Relaxed structures: β-Al0.25Ga1.75O3/β-Al1.5Ga0.5O3 on β-Al0.75Ga1.25O3(001)

Each layer is strained to the substrate's lattice, and an alloy is one ordered cell. In a superlattice, the layers' middles were held while the interfaces relaxed.

A superlattice of the two layers (Al18Ga22O60), relaxed in r2SCAN:
100
Lattice="12.086 0 0 0 2.991 0 5.1137 0 27.7559" pbc="T T T"
O 1.807 0 0.575
O 7.858 1.496 0.676
Ga 10.677 0 1.151
Ga 4.695 1.496 1.162
O 5.704 0 1.465
O 11.666 1.496 1.488
Al 7.519 0 1.799
Ga 1.486 1.496 1.764
O 9.331 0 2.437
O 3.362 1.496 2.461
O 7.335 1.496 3.135
O 1.317 0 3.178
Ga 9.197 1.496 3.844
Ga 3.192 0 3.877
O 5.082 0 4.226
O 11.076 1.496 4.213
Ga 12.093 0 4.498
Ga 6.094 1.496 4.536
O 8.795 0 5.012
O 2.812 1.496 5.047
O 12.553 0 6.266
O 6.48 1.496 6.33
Ga 9.271 0 6.781
Ga 3.303 1.496 6.814
O 4.315 0 7.106
O 10.28 1.496 7.081
Al 6.132 0 7.442
Ga 12.182 1.496 7.432
O 7.948 0 8.09
O 1.981 1.496 8.127
O 12.011 0 8.828
O 5.946 1.496 8.783
Ga 1.812 0 9.53
Ga 7.807 1.496 9.492
O 9.693 1.496 9.848
O 3.698 0 9.878
Ga 10.704 0 10.151
Ga 4.709 1.496 10.188
O 7.398 0 10.66
O 13.516 1.496 10.706
O 11.157 0 11.924
O 5.113 1.496 11.985
Ga 7.874 0 12.428
Ga 14 1.496 12.475
O 8.891 1.496 12.701
O 2.946 0 12.766
Al 4.779 0 13.102
Ga 10.779 1.496 13.086
O 6.584 0 13.774
O 12.657 1.496 13.783
O 10.611 0 14.52
O 4.628 1.496 14.46
Al 12.462 0 15.122
Al 6.462 1.496 15.132
O 14.306 0 15.419
O 8.336 1.496 15.404
Al 9.249 0 15.71
Ga 3.241 1.496 15.714
O 12.156 1.496 16.227
O 6.185 0 16.258
O 9.622 0 17.436
O 3.702 1.496 17.481
Al 6.569 0 17.979
Ga 12.603 1.496 17.993
O 13.634 0 18.287
O 7.486 1.496 18.26
Al 15.49 0 18.589
Al 9.346 1.496 18.563
O 5.243 0 19.208
O 11.179 1.496 19.217
O 9.188 0 19.949
O 15.337 1.496 19.94
Al 11.026 0 20.568
Al 5.085 1.496 20.594
O 12.882 0 20.87
O 6.945 1.496 20.897
Al 7.86 0 21.178
Ga 13.916 1.496 21.165
O 4.795 0 21.711
O 10.734 1.496 21.678
O 8.234 0 22.898
O 14.381 1.496 22.931
Al 5.17 0 23.431
Ga 11.199 1.496 23.444
O 12.229 0 23.734
O 6.084 1.496 23.72
Al 14.076 0 24.041
Al 7.951 1.496 24.021
O 15.927 0 24.654
O 9.784 1.496 24.677
O 7.79 0 25.404
O 13.926 1.496 25.384
Al 9.639 0 26.037
Al 15.764 1.496 26.022
O 11.5 0 26.34
O 5.535 1.496 26.373
Al 6.464 0 26.632
Ga 12.532 1.496 26.653
O 15.435 0 27.115
O 9.352 1.496 27.144
